Relaxed surfaces of ZrNb3In2C2 (P3m1)

Miller indices refer to the conventional cell with roughly a = 3.3 Å, c = 14.5 Å. A slab's termination, or an adsorbate's site, needn't be the most stable one. Unless it was free, the lattice is the bulk crystal's, which may come from another functional.

A (0001) slab (2 C, 2 In, 3 Nb and 1 Zr atoms), relaxed in r2SCAN with the first 3 atoms held:
8
Lattice="3.2122 0 0 -1.6061 2.7818 0 0 0 27.0996" pbc="T T F"
C 1.606 0.927 11.089
Nb 0 1.855 12.275
In 0 0 14.684
In 0 1.855 7.472
Nb 0 0 9.919
Nb 0 1.855 17.094
C 1.606 0.927 18.277
Zr 0 0 19.577

A (10-10) slab (8 C, 8 In, 12 Nb and 4 Zr atoms), relaxed in r2SCAN with the first 16 atoms held:
32
Lattice="3.2122 0 0 0 14.6514 0 0 0 27.0545" pbc="T T F"
In 0 2.565 11.209
Nb 0 7.34 11.209
Nb 0 12.16 11.209
C 1.606 6.154 12.136
C 1.606 13.348 12.136
Zr 0 0.013 13.064
Nb 0 4.98 13.064
In 0 9.749 13.064
In 1.606 2.565 13.991
Nb 1.606 7.34 13.991
Nb 1.606 12.16 13.991
C 0 6.154 14.918
C 0 13.348 14.918
Zr 1.606 0.013 15.845
Nb 1.606 4.98 15.845
In 1.606 9.749 15.845
In 0 9.709 7.545
Nb 1.606 7.353 8.679
Nb 1.606 12.078 8.669
C 0 13.367 9.226
C 0 6.055 9.293
Zr 1.606 14.618 10.209
Nb 1.606 5.006 10.312
In 1.606 9.738 10.354
Nb 0 7.302 16.733
Nb 0 12.212 16.741
In 0 2.502 16.787
C 1.606 6.248 17.765
C 1.606 13.257 17.768
Nb 0 4.956 18.383
Zr 0 14.597 18.603
In 1.606 2.578 19.534

A (10-11) slab (8 C, 8 In, 12 Nb and 4 Zr atoms), relaxed in r2SCAN with the first 13 atoms held:
32
Lattice="3.2122 0 0 1.6061 14.9132 0 0 0 26.8489" pbc="T T F"
C 1.606 5.182 11.385
Nb 3.212 11.255 11.594
Nb 3.212 3.855 12.077
In 1.606 1.309 12.537
C 1.606 12.249 12.726
In 3.212 8.54 12.966
Nb 1.606 6 13.428
Zr 3.212 13.369 13.883
C 3.212 4.663 14.118
Nb 1.606 10.736 14.327
Nb 1.606 3.336 14.809
In 3.212 0.79 15.27
C 3.212 11.73 15.459
In 3.212 9.529 7.508
Nb 1.606 7.036 8.227
C 3.212 5.662 8.578
Nb 1.606 11.608 9.052
Nb 1.606 4.436 9.373
In 3.212 1.863 9.725
C 3.212 12.747 9.855
In 1.606 9.034 10.322
Nb 3.212 6.526 10.744
Zr 1.606 13.867 10.991
In 1.606 7.99 15.863
Nb 3.212 5.441 16.124
Zr 1.606 12.894 16.681
C 1.606 4.211 16.937
Nb 3.212 10.268 17.024
Nb 3.212 2.842 17.326
In 1.606 0.397 18.175
C 1.606 11.065 18.237
Zr 3.212 12.23 19.2

A (01-11) slab (8 C, 8 In, 12 Nb and 4 Zr atoms), relaxed in r2SCAN with the first 13 atoms held:
32
Lattice="3.2122 0 0 -1.6061 14.9132 0 0 0 26.8214" pbc="T T F"
C 1.606 13.978 11.384
Nb 0 7.903 11.593
Zr 1.606 0.532 12.049
In 0 3.212 12.484
C 1.606 6.911 12.725
In 0 10.615 12.966
Nb 1.606 13.157 13.427
Nb 0 5.931 13.855
C 0 14.497 14.117
Nb 1.606 8.422 14.326
Zr 0 1.051 14.782
In 1.606 3.731 15.217
C 0 7.43 15.458
In 0 9.554 7.53
Nb 1.606 12.057 8.226
C 0 13.416 8.536
Nb 1.606 7.47 9.079
Zr 1.606 14.838 9.249
In 1.606 2.697 9.718
C 0 6.335 9.927
In 1.606 10.097 10.321
Nb 0 12.629 10.734
Nb 1.606 5.431 11.077
In 1.606 11.19 15.867
Nb 0 13.72 16.122
Nb 1.606 6.393 16.589
C 0 0.018 16.921
Nb 0 8.898 16.988
Zr 1.606 1.479 17.488
In 0 4.075 18.081
C 1.606 8.05 18.19
Nb 0 6.891 18.94
